Relaxed surfaces of Co2NiAs (Cmcm)

Miller indices refer to the conventional cell with roughly a = 3.5 Å, b = 15.0 Å, c = 3.5 Å. A slab's termination, or an adsorbate's site, needn't be the most stable one. Unless it was free, the lattice is the bulk crystal's, which may come from another functional.

A (010) slab (4 As, 8 Co and 4 Ni atoms, net moment 14 μB), relaxed in r2SCAN:
16
Lattice="3.5483 0 0 0 3.5941 0 0 0 26.9569" pbc="T T F"
Ni 2.661 0 7.131
As 0.887 1.797 7.088
Co 0.887 0 8.904
Co 2.661 1.797 8.869
Co 2.661 0 10.5
Co 0.887 1.797 10.529
As 2.661 1.797 12.22
Ni 0.887 0 12.378
Ni 2.661 1.797 14.578
As 0.887 0 14.737
Co 2.661 0 16.428
Co 0.887 1.797 16.457
Co 0.887 0 18.088
Co 2.661 1.797 18.053
Ni 0.887 1.797 19.826
As 2.661 0 19.868
